Relaxed structures: Fm-3m HfC(100) on P6222 NbSi2(10-10)

6 cells of HfC(100) on 2 of NbSi2(10-10), with [011] along [0001]; the film is strained by +0.4% and −2.6% in the plane and +0.5% along its normal. The learned potential PET-MAD placed the film on the substrate, for up to three pairs of terminations. DFT then relaxed up to 6 Å on each side of the interface, with the rest of the substrate held and the rest of the film rigid, and the same atoms of each slab alone.

The interface (30 C, 30 Hf, 18 Nb and 36 Si atoms), relaxed in r2SCAN+rVV10:
114
Lattice="0 6.5756 0 -9.5691 0 0 0 0 35.84" pbc="T T F"
Si -8.531 0.24 6.634
Si -3.747 0.24 6.634
Si -5.822 4.141 6.639
Si -1.038 4.141 6.639
Si -7.174 2.189 7.039
Si -2.389 2.189 7.039
Nb -8.328 4.4 7.755
Nb -3.543 4.4 7.755
Nb -6.021 6.554 7.756
Nb -1.236 6.554 7.756
Si -9.565 2.189 8.357
Si -4.781 2.189 8.357
Si -5.913 4.407 9.195
Si -1.128 4.407 9.195
Si -8.44 6.552 9.191
Si -3.656 6.552 9.191
Nb -7.176 2.191 9.815
Nb -2.391 2.191 9.815
Si -5.927 0.017 10.461
Si -1.143 0.017 10.461
Si -8.426 4.366 10.458
Si -3.642 4.366 10.458
Si -4.784 2.192 11.078
Si 0.001 2.192 11.078
Nb -8.373 0 11.861
Nb -3.588 0 11.861
Nb -5.981 4.384 11.861
Nb -1.196 4.384 11.861
Si -7.171 2.19 12.584
Si -2.394 2.192 12.585
Si -8.32 4.394 13.295
Si -3.521 4.391 13.312
Si -6.045 6.568 13.312
Si -1.245 6.565 13.296
Nb -9.566 2.192 13.864
Nb -4.781 2.191 13.923
Si -3.504 0.012 14.601
Si -6.057 4.37 14.6
Si -1.218 4.383 14.649
Si -8.343 6.575 14.648
Si -7.189 2.153 15.151
Si -2.372 2.228 15.152
Nb -1.202 0.037 15.997
Nb -8.354 4.345 15.995
Nb -3.577 4.41 16.064
Nb -5.981 6.547 16.064
Si -9.562 2.193 16.595
Si -4.776 2.189 16.716
Si -3.545 0.157 17.344
Si -6.011 4.218 17.34
Nb -7.361 2.112 17.84
Nb -2.189 2.261 17.842
Si -1.75 5.072 18.035
Si -7.798 5.884 18.037
C -7.925 2.207 19.919
C -1.609 2.168 19.919
C -7.949 5.49 19.933
C -1.585 5.46 19.932
Hf -9.562 0.56 19.983
Hf -9.541 3.817 19.982
Hf -6.291 0.526 20.127
Hf -3.216 0.516 20.118
C -4.766 2.188 20.057
Hf -3.242 3.849 20.128
Hf -6.317 3.858 20.117
C -4.767 5.475 20.092
C -9.553 0.545 22.245
C -9.548 3.831 22.245
C -6.37 0.545 22.333
C -3.157 0.541 22.347
Hf -7.958 2.19 22.341
Hf -1.574 2.186 22.341
C -6.375 3.834 22.346
C -3.162 3.831 22.334
Hf -7.962 5.481 22.33
Hf -1.571 5.47 22.33
Hf -4.766 2.188 22.388
Hf -4.766 5.475 22.397
Hf -9.551 0.544 24.658
Hf -6.361 0.544 24.658
Hf -3.171 0.544 24.658
C -7.956 2.188 24.658
C -4.766 2.188 24.658
C -1.577 2.188 24.658
Hf -9.551 3.832 24.658
Hf -6.361 3.832 24.658
Hf -3.171 3.832 24.658
C -7.956 5.476 24.658
C -4.766 5.476 24.658
C -1.577 5.476 24.658
Hf -7.956 2.188 26.94
Hf -4.766 2.188 26.94
Hf -1.577 2.188 26.94
Hf -7.956 5.476 26.94
Hf -4.766 5.476 26.94
Hf -1.577 5.476 26.94
C -9.553 0.542 26.998
C -6.363 0.542 26.998
C -3.173 0.542 26.998
C -9.553 3.829 26.998
C -6.363 3.829 26.998
C -3.173 3.829 26.998
Hf -9.552 0.543 29.208
Hf -6.362 0.543 29.208
Hf -3.172 0.543 29.208
Hf -9.552 3.831 29.208
Hf -6.362 3.831 29.208
Hf -3.172 3.831 29.208
C -7.958 2.185 29.293
C -4.768 2.185 29.293
C -1.578 2.185 29.293
C -7.958 5.473 29.293
C -4.768 5.473 29.293
C -1.578 5.473 29.293

The strained slab of Fm-3m HfC(100) alone (30 C and 30 Hf atoms), relaxed in r2SCAN+rVV10:
60
Lattice="0 6.5756 0 -9.5691 0 0 0 0 22.4" pbc="T T F"
Hf -9.535 0.542 6.628
Hf -6.346 0.542 6.628
Hf -3.156 0.542 6.628
C -7.941 2.184 6.558
C -4.751 2.184 6.558
C -1.562 2.184 6.558
Hf -9.535 3.83 6.628
Hf -6.346 3.83 6.628
Hf -3.156 3.83 6.628
C -7.941 5.472 6.558
C -4.751 5.472 6.558
C -1.562 5.472 6.558
C -9.535 0.542 8.866
C -6.346 0.542 8.866
C -3.156 0.542 8.866
Hf -7.94 2.186 8.889
Hf -4.751 2.186 8.889
Hf -1.561 2.186 8.889
C -9.535 3.829 8.866
C -6.346 3.829 8.866
C -3.156 3.829 8.866
Hf -7.94 5.473 8.889
Hf -4.751 5.473 8.889
Hf -1.561 5.473 8.889
Hf -9.535 0.542 11.201
Hf -6.346 0.542 11.201
Hf -3.156 0.542 11.201
C -7.94 2.186 11.201
C -4.751 2.186 11.201
C -1.561 2.186 11.201
Hf -9.535 3.83 11.201
Hf -6.346 3.83 11.201
Hf -3.156 3.83 11.201
C -7.94 5.473 11.201
C -4.751 5.473 11.201
C -1.561 5.473 11.201
C -9.537 0.54 13.541
C -6.348 0.54 13.541
C -3.158 0.54 13.541
Hf -7.94 2.186 13.483
Hf -4.751 2.186 13.483
Hf -1.561 2.186 13.483
C -9.537 3.827 13.541
C -6.348 3.827 13.541
C -3.158 3.827 13.541
Hf -7.94 5.474 13.483
Hf -4.751 5.474 13.483
Hf -1.561 5.474 13.483
Hf -9.536 0.541 15.751
Hf -6.346 0.541 15.751
Hf -3.157 0.541 15.751
C -7.942 2.183 15.836
C -4.752 2.183 15.836
C -1.563 2.183 15.836
Hf -9.536 3.829 15.751
Hf -6.346 3.829 15.751
Hf -3.157 3.829 15.751
C -7.942 5.471 15.836
C -4.752 5.471 15.836
C -1.563 5.471 15.836

The interface (30 C, 30 Hf, 18 Nb and 36 Si atoms), relaxed in r2SCAN+rVV10:
114
Lattice="0 6.5756 0 -9.5691 0 0 0 0 35.84" pbc="T T F"
Nb -4.788 2.188 6.713
Nb -0.004 2.188 6.713
Si -5.918 4.39 7.117
Si -1.134 4.39 7.117
Si -8.439 6.562 7.107
Si -3.654 6.562 7.107
Si -7.18 2.19 7.748
Si -2.395 2.19 7.748
Nb -5.964 0.016 8.538
Nb -1.18 0.016 8.538
Nb -8.388 4.37 8.536
Nb -3.604 4.37 8.536
Si -9.566 2.193 9.334
Si -4.781 2.193 9.334
Si -8.412 0.003 9.909
Si -3.627 0.003 9.909
Si -5.942 4.379 9.909
Si -1.157 4.379 9.909
Nb -7.178 2.191 10.617
Nb -2.394 2.191 10.617
Si -8.435 4.39 11.235
Si -3.65 4.39 11.235
Si -5.918 6.57 11.239
Si -1.133 6.57 11.239
Si -4.785 2.192 11.901
Si 0 2.192 11.901
Nb -8.373 0 12.657
Nb -3.588 0 12.657
Nb -5.981 4.384 12.657
Nb -1.196 4.384 12.657
Si -7.177 2.192 13.424
Si -2.393 2.192 13.38
Si -1.234 0.002 14.036
Si -3.551 4.382 14.035
Si -6.029 0.002 14.105
Si -8.325 4.381 14.103
Nb -9.56 2.18 14.705
Nb -4.794 2.204 14.706
Si -3.499 0.011 15.313
Si -1.286 4.373 15.312
Si -6.094 4.419 15.414
Si -8.261 6.539 15.414
Si -2.392 2.192 15.983
Si -7.178 2.192 16.121
Nb -3.664 4.484 16.671
Nb -1.12 6.476 16.672
Nb -8.373 4.433 17.07
Nb -5.981 6.526 17.061
Si -4.627 2.144 17.285
Si -0.158 2.24 17.284
Si -3.076 0.387 18.086
Si -1.708 3.999 18.087
Si -8.528 0.339 18.156
Si -5.821 4.047 18.156
C -2.448 0.552 19.919
C -2.328 3.836 19.921
C -5.595 0.526 19.971
C -8.757 0.559 20.037
Hf -7.172 2.194 19.971
C -5.589 3.83 20.037
C -8.751 3.862 19.968
Hf -4.009 2.183 20.063
Hf -0.768 2.205 20.062
Hf -7.173 5.482 20.07
Hf -4.037 5.455 20.062
Hf -0.74 5.509 20.061
Hf -2.401 0.544 22.326
Hf -8.763 0.557 22.33
Hf -5.589 0.552 22.335
C -7.173 2.194 22.258
C -3.984 2.196 22.274
C -0.792 2.192 22.273
Hf -8.756 3.837 22.334
Hf -5.583 3.832 22.33
Hf -2.375 3.844 22.326
C -7.173 5.482 22.308
C -3.98 5.475 22.29
C -0.796 5.489 22.289
C -8.767 0.55 24.632
C -5.578 0.55 24.632
C -2.388 0.55 24.632
Hf -7.173 2.194 24.632
Hf -3.983 2.194 24.632
Hf -0.793 2.194 24.632
C -8.767 3.838 24.632
C -5.578 3.838 24.632
C -2.388 3.838 24.632
Hf -7.173 5.482 24.632
Hf -3.983 5.482 24.632
Hf -0.793 5.482 24.632
Hf -8.767 0.55 26.914
Hf -5.577 0.55 26.914
Hf -2.388 0.55 26.914
Hf -8.767 3.838 26.914
Hf -5.577 3.838 26.914
Hf -2.388 3.838 26.914
C -7.174 2.192 26.972
C -3.985 2.192 26.972
C -0.795 2.192 26.972
C -7.174 5.48 26.972
C -3.985 5.48 26.972
C -0.795 5.48 26.972
Hf -7.173 2.194 29.182
Hf -3.983 2.194 29.182
Hf -0.794 2.194 29.182
Hf -7.173 5.481 29.182
Hf -3.983 5.481 29.182
Hf -0.794 5.481 29.182
C -8.769 0.547 29.267
C -5.579 0.547 29.267
C -2.39 0.547 29.267
C -8.769 3.835 29.267
C -5.579 3.835 29.267
C -2.39 3.835 29.267

The interface (30 C, 30 Hf, 18 Nb and 36 Si atoms), relaxed in r2SCAN+rVV10:
114
Lattice="0 6.5756 0 -9.5691 0 0 0 0 35.84" pbc="T T F"
Si -7.172 2.194 6.59
Si -2.387 2.194 6.59
Nb -8.309 4.39 7.267
Nb -3.525 4.39 7.267
Nb -6.044 6.571 7.265
Nb -1.26 6.571 7.265
Si -9.568 2.194 7.936
Si -4.783 2.194 7.936
Si -8.438 0.041 8.509
Si -3.653 0.041 8.509
Si -5.92 4.344 8.512
Si -1.136 4.344 8.512
Nb -7.179 2.193 9.319
Nb -2.395 2.193 9.319
Si -8.43 4.407 9.901
Si -3.645 4.407 9.901
Si -5.922 6.554 9.901
Si -1.138 6.554 9.901
Si -4.787 2.191 10.552
Si -0.003 2.191 10.552
Nb -8.374 0 11.342
Nb -3.589 0 11.342
Nb -5.98 4.386 11.342
Nb -1.195 4.386 11.342
Si -7.177 2.192 12.079
Si -2.392 2.192 12.079
Si -6.037 0 12.737
Si -1.253 0 12.737
Si -8.316 4.384 12.737
Si -3.532 4.384 12.737
Nb -4.792 2.197 13.389
Nb -0.007 2.2 13.438
Si -8.305 0.002 14.041
Si -1.281 4.39 14.05
Si -3.54 6.565 14.043
Si -6.039 4.408 14.051
Si -7.194 2.213 14.685
Si -2.396 2.19 14.684
Nb -5.974 0.031 15.491
Nb -8.404 4.416 15.5
Nb -3.62 4.375 15.482
Nb -1.193 6.555 15.49
Si -4.783 2.202 16.102
Si -0.037 2.205 16.215
Si -8.309 0.216 16.705
Si -3.538 0.153 16.716
Si -6.05 4.246 16.716
Si -1.284 4.221 16.752
Nb -2.248 2.071 17.739
Nb -7.401 2.377 17.727
Si -4.877 5.578 18.17
Si -8.385 5.12 18.286
Si -1.316 5.979 18.271
Si -4.837 2.236 18.483
C -8.016 2.246 19.973
C -1.703 2.253 19.982
Hf -0.019 0.658 20.128
Hf -0.13 3.844 20.123
C -8.018 5.536 20.112
C -4.862 5.54 20.061
C -1.7 5.54 20.094
Hf -6.452 0.611 20.184
Hf -3.258 0.6 20.213
Hf -6.46 3.902 20.208
Hf -3.266 3.897 20.176
C -4.857 2.258 20.305
C -6.462 0.605 22.41
C -3.253 0.606 22.423
C -0.075 0.614 22.39
Hf -8.058 2.259 22.444
Hf -1.666 2.25 22.442
C -6.471 3.9 22.421
C -3.261 3.905 22.405
C -0.081 3.893 22.388
Hf -8.065 5.532 22.433
Hf -1.659 5.55 22.433
Hf -4.862 2.255 22.474
Hf -4.863 5.542 22.474
Hf -6.457 0.61 24.753
Hf -3.267 0.61 24.753
Hf -0.078 0.61 24.753
C -8.052 2.254 24.753
C -4.862 2.254 24.753
C -1.673 2.254 24.753
Hf -6.457 3.898 24.753
Hf -3.267 3.898 24.753
Hf -0.078 3.898 24.753
C -8.052 5.542 24.753
C -4.862 5.542 24.753
C -1.673 5.542 24.753
Hf -8.052 2.254 27.035
Hf -4.862 2.254 27.035
Hf -1.672 2.254 27.035
Hf -8.052 5.542 27.035
Hf -4.862 5.542 27.035
Hf -1.672 5.542 27.035
C -6.459 0.608 27.093
C -3.269 0.608 27.093
C -0.08 0.608 27.093
C -6.459 3.896 27.093
C -3.269 3.896 27.093
C -0.08 3.896 27.093
Hf -6.458 0.61 29.303
Hf -3.268 0.61 29.303
Hf -0.079 0.61 29.303
Hf -6.458 3.898 29.303
Hf -3.268 3.898 29.303
Hf -0.079 3.898 29.303
C -8.054 2.251 29.389
C -4.864 2.251 29.389
C -1.674 2.251 29.389
C -8.054 5.539 29.389
C -4.864 5.539 29.389
C -1.674 5.539 29.389
